Relaxed structures: Pnnm PtO2(110) on I-42m Cu2CdSnTe4(001)

2 cells of PtO2(110) on 1 of Cu2CdSnTe4(001), with [1-10] along [100]; the film is strained by −1.5% and −2.6% in the plane and +1.4% along its normal. The learned potential PET-MAD placed the film on the substrate, for up to three pairs of terminations. DFT then relaxed up to 6 Å on each side of the interface, with the rest of the substrate held and the rest of the film rigid, and the same atoms of each slab alone.

The interface (4 Cd, 8 Cu, 56 O, 28 Pt, 4 Sn and 16 Te atoms), relaxed in r2SCAN+rVV10:
116
Lattice="6.2137 0 0 0 6.2137 0 0 0 60.48" pbc="T T F"
Cu 3.115 0.028 7.781
Te 4.884 1.679 7.774
Te 1.371 4.562 7.775
Cd 3.104 3.095 9.483
Sn 6.209 6.207 9.554
Te 1.55 1.54 11.291
Te 4.655 4.668 11.29
Cu 3.107 0 12.618
Cu 0 3.107 12.618
Te 4.648 1.566 13.951
Te 1.566 4.648 13.951
Cd 0 0 15.705
Sn 3.107 3.107 15.705
Te 1.566 1.566 17.459
Te 4.648 4.648 17.459
Cu 3.107 0 18.793
Cu 0 3.107 18.793
Te 4.673 1.541 20.127
Te 1.541 4.673 20.127
Sn 0 0 21.881
Cd 3.107 3.107 21.881
Te 1.541 1.541 23.634
Te 4.673 4.673 23.634
Cu 3.107 0 24.968
Cu 0 3.107 24.968
Te 4.308 1.94 26.263
Te 1.571 4.599 26.345
Cd 5.214 5.478 27.037
Te 5.841 1.825 28.737
Cu 5.592 4.301 29.418
Te 3.115 4.759 29.382
Sn 2.687 1.638 29.565
O 0.792 1.647 30.831
O 0.672 4.732 30.804
O 4.809 0.105 31.574
O 4.82 3.182 31.598
Pt 3.604 1.641 32.018
Pt 3.608 4.753 31.999
Pt 0.512 0.076 32.099
Pt 0.53 3.198 32.122
O 2.447 0.078 32.467
O 2.458 3.205 32.482
O 0.212 1.635 33.341
O 0.177 4.747 33.331
O 3.916 4.744 34.129
O 3.933 1.634 34.166
O 1.688 0.084 34.97
O 1.686 3.189 34.969
Pt 0.507 1.637 35.336
Pt 0.504 4.745 35.332
Pt 3.618 0.083 35.352
Pt 3.617 3.188 35.352
O 5.544 0.083 35.711
O 5.544 3.192 35.709
O 3.285 1.635 36.565
O 3.285 4.741 36.565
O 0.792 1.642 37.327
O 0.792 4.749 37.327
O 4.768 0.082 38.198
O 4.768 3.189 38.198
Pt 0.477 0.085 38.564
Pt 3.583 1.64 38.565
Pt 0.477 3.192 38.564
Pt 3.583 4.747 38.565
O 2.4 0.09 38.936
O 2.4 3.197 38.936
O 0.162 1.635 39.802
O 0.162 4.741 39.802
O 3.883 1.642 40.563
O 3.883 4.749 40.563
O 1.645 0.082 41.435
O 1.645 3.189 41.435
Pt 3.568 0.085 41.801
Pt 0.46 1.64 41.802
Pt 3.568 3.192 41.801
Pt 0.46 4.747 41.802
O 5.49 0.09 42.173
O 5.49 3.197 42.173
O 3.252 1.635 43.039
O 3.252 4.741 43.039
O 0.76 1.642 43.8
O 0.76 4.749 43.8
O 4.735 0.082 44.672
O 4.735 3.189 44.672
Pt 0.445 0.085 45.038
Pt 3.551 1.64 45.038
Pt 0.445 3.192 45.038
Pt 3.551 4.747 45.038
O 2.367 0.09 45.41
O 2.367 3.197 45.41
O 0.129 1.635 46.275
O 0.129 4.741 46.275
O 3.85 1.642 47.037
O 3.85 4.749 47.037
O 1.613 0.087 47.914
O 1.613 3.194 47.914
Pt 3.539 0.088 48.274
Pt 0.432 1.641 48.281
Pt 3.539 3.195 48.274
Pt 0.432 4.748 48.281
O 5.461 0.087 48.638
O 5.461 3.194 48.638
O 3.215 1.641 49.493
O 3.215 4.748 49.493
O 0.75 1.645 50.252
O 0.75 4.752 50.252
O 4.718 0.093 51.185
O 4.718 3.2 51.185
Pt 0.426 0.092 51.513
Pt 3.536 1.647 51.526
Pt 0.426 3.199 51.513
Pt 3.536 4.754 51.526
O 2.362 0.092 51.97
O 2.362 3.198 51.97
O 0.139 1.644 52.706
O 0.139 4.75 52.706

The strained slab of Pnnm PtO2(110) alone (56 O and 28 Pt atoms), relaxed in r2SCAN+rVV10:
84
Lattice="6.2137 0 0 0 6.2137 0 0 0 35.84" pbc="T T F"
O 0.792 1.612 7.007
O 0.792 4.719 7.007
O 4.811 0.058 7.756
O 4.811 3.165 7.756
Pt 0.539 0.058 8.207
Pt 3.664 1.612 8.227
Pt 0.539 3.165 8.207
Pt 3.664 4.719 8.227
O 2.47 0.058 8.581
O 2.47 3.165 8.581
O 0.222 1.612 9.455
O 0.222 4.719 9.455
O 3.918 1.611 10.25
O 3.918 4.718 10.25
O 1.672 0.059 11.094
O 1.672 3.166 11.094
Pt 0.49 1.613 11.445
Pt 0.49 4.72 11.445
Pt 3.599 0.058 11.465
Pt 3.599 3.164 11.465
O 5.529 0.059 11.818
O 5.529 3.166 11.818
O 3.292 1.61 12.683
O 3.292 4.717 12.683
O 0.8 1.618 13.444
O 0.8 4.725 13.444
O 4.775 0.058 14.316
O 4.775 3.164 14.316
Pt 0.485 0.061 14.682
Pt 3.591 1.616 14.683
Pt 0.485 3.167 14.682
Pt 3.591 4.722 14.683
O 2.407 0.066 15.054
O 2.407 3.172 15.054
O 0.169 1.61 15.92
O 0.169 4.717 15.92
O 3.89 1.618 16.681
O 3.89 4.725 16.681
O 1.652 0.058 17.553
O 1.652 3.164 17.553
Pt 3.576 0.061 17.919
Pt 0.468 1.616 17.92
Pt 3.576 3.167 17.919
Pt 0.468 4.722 17.92
O 5.498 0.066 18.291
O 5.498 3.172 18.291
O 3.26 1.61 19.157
O 3.26 4.717 19.157
O 0.767 1.618 19.918
O 0.767 4.725 19.918
O 4.743 0.058 20.79
O 4.743 3.164 20.79
Pt 0.453 0.061 21.156
Pt 3.558 1.616 21.156
Pt 0.453 3.167 21.156
Pt 3.558 4.722 21.156
O 2.375 0.066 21.528
O 2.375 3.172 21.528
O 0.137 1.61 22.393
O 0.137 4.717 22.393
O 3.858 1.618 23.155
O 3.858 4.725 23.155
O 1.62 0.063 24.032
O 1.62 3.17 24.032
Pt 3.546 0.064 24.392
Pt 0.439 1.617 24.398
Pt 3.546 3.171 24.392
Pt 0.439 4.723 24.398
O 5.469 0.063 24.756
O 5.469 3.17 24.756
O 3.223 1.617 25.611
O 3.223 4.724 25.611
O 0.757 1.621 26.37
O 0.757 4.728 26.37
O 4.726 0.069 27.303
O 4.726 3.176 27.303
Pt 0.434 0.067 27.631
Pt 3.544 1.623 27.644
Pt 0.434 3.174 27.631
Pt 3.544 4.729 27.644
O 2.37 0.067 28.088
O 2.37 3.174 28.088
O 0.147 1.619 28.824
O 0.147 4.726 28.824
